Relaxed crystal structures

Ho7FeI12 (R-3), relaxed in r2SCAN+rVV10:
{"group": "R-3", "cell": {"a": 15.263, "c": 10.597}, "sites": [["Ho", "3a", 0, 0, 0], ["Ho", "18f", 0.0432, 0.1559, 0.3645], ["Fe", "3b", 0, 0, 0.5], ["I", "18f", 0.0167, 0.5869, 0.161], ["I", "18f", 0.0508, 0.1809, 0.8379]]}

FePt5I12 (I-4m2), relaxed in r2SCAN+rVV10:
{"group": "I-4m2", "cell": {"a": 11.043, "c": 10.732}, "sites": [["Fe", "2a", 0, 0, 0], ["Pt", "2b", 0, 0, 0.5], ["Pt", "8i", 0.2517, 0, 0.2492], ["I", "8h", 0.2629, 0.7629, 0.25], ["I", "8i", 0.2371, 0, 0.4919], ["I", "8i", 0.2486, 0, 0.0043]]}

PtI2 (Im-3m), no spin, relaxed in r2SCAN+rVV10:
{"group": "Im-3m", "cell": {"a": 10.925}, "sites": [["Pt", "12d", 0.25, 0, 0.5], ["I", "24h", 0, 0.2603, 0.2603]]}

Cu2FeI4 (I-4), relaxed in r2SCAN+rVV10:
{"group": "I-4", "cell": {"a": 5.975, "c": 11.868}, "sites": [["Fe", "2a", 0, 0, 0], ["Cu", "2b", 0, 0, 0.5], ["Cu", "2c", 0, 0.5, 0.25], ["I", "8g", 0.2579, 0.2469, 0.1288]]}

Zn11Fe4PtI32 (P1), relaxed in r2SCAN+rVV10:
{"group": "P1", "cell": {"a": 13.114, "b": 13.05, "c": 14.009, "alpha": 61.44, "beta": 60.75, "gamma": 85.82}, "sites": [["Pt", "1a", 0.0287, 0.0511, 0.1339], ["Zn", "1a", 0.847, 0.8205, 0.0929], ["Zn", "1a", 0.1986, 0.9616, 0.8829], ["Zn", "1a", 0.9347, 0.1753, 0.8875], ["Zn", "1a", 0.8067, 0.2867, 0.6315], ["Zn", "1a", 0.5854, 0.0981, 0.6087], ["Zn", "1a", 0.9429, 0.2077, 0.3404], ["Zn", "1a", 0.7184, 0.4535, 0.3569], ["Zn", "1a", 0.452, 0.456, 0.8658], ["Zn", "1a", 0.6668, 0.646, 0.8922], ["Zn", "1a", 0.3125, 0.5435, 0.1447], ["Zn", "1a", 0.5246, 0.289, 0.1534], ["Fe", "1a", 0.2143, 0.6966, 0.3611], ["Fe", "1a", 0.3881, 0.9113, 0.4052], ["Fe", "1a", 0.0427, 0.7631, 0.6491], ["Fe", "1a", 0.3003, 0.5646, 0.6417], ["I", "1a", 0.214, 0.9533, 0.0658], ["I", "1a", 0.9017, 0.2045, 0.0731], ["I", "1a", 0.7755, 0, -0.0316], ["I", "1a", 0.0482, 0.7799, -0.043], ["I", "1a", 0.5001, 0.2564, -0.0035], ["I", "1a", 0.274, 0.5387, -0.019], ["I", "1a", 0.7125, 0.4536, 0.0354], ["I", "1a", 0.4904, 0.7184, 0.0254], ["I", "1a", 0.8676, 0.8619, 0.247], ["I", "1a", 0.1356, 0.1859, 0.1645], ["I", "1a", 0.3924, 0.8797, 0.233], ["I", "1a", 0.9129, 0.4179, 0.2045], ["I", "1a", 0.3329, 0.3368, 0.2958], ["I", "1a", 0.5572, 0.09, 0.3013], ["I", "1a", 0.1221, 0.5924, 0.2885], ["I", "1a", 0.6638, 0.6462, 0.2248], ["I", "1a", 0.195, -0.0441, 0.5519], ["I", "1a", -0.0158, 0.2118, 0.5044], ["I", "1a", 0.7628, 0.0296, 0.4704], ["I", "1a", 0.0173, 0.7648, 0.4757], ["I", "1a", 0.5327, 0.2884, 0.4722], ["I", "1a", 0.2856, 0.514, 0.4882], ["I", "1a", 0.7554, 0.4878, 0.5065], ["I", "1a", 0.4748, 0.7423, 0.524], ["I", "1a", 0.6421, 0.6293, 0.726], ["I", "1a", 0.845, 0.8204, 0.7767], ["I", "1a", 0.0826, 0.5682, 0.7974], ["I", "1a", 0.6129, 0.1173, 0.7724], ["I", "1a", 0.1549, 0.1622, 0.7487], ["I", "1a", 0.4012, 0.9237, 0.7347], ["I", "1a", 0.8855, 0.3601, 0.7355], ["I", "1a", 0.3781, 0.3833, 0.7602]]}
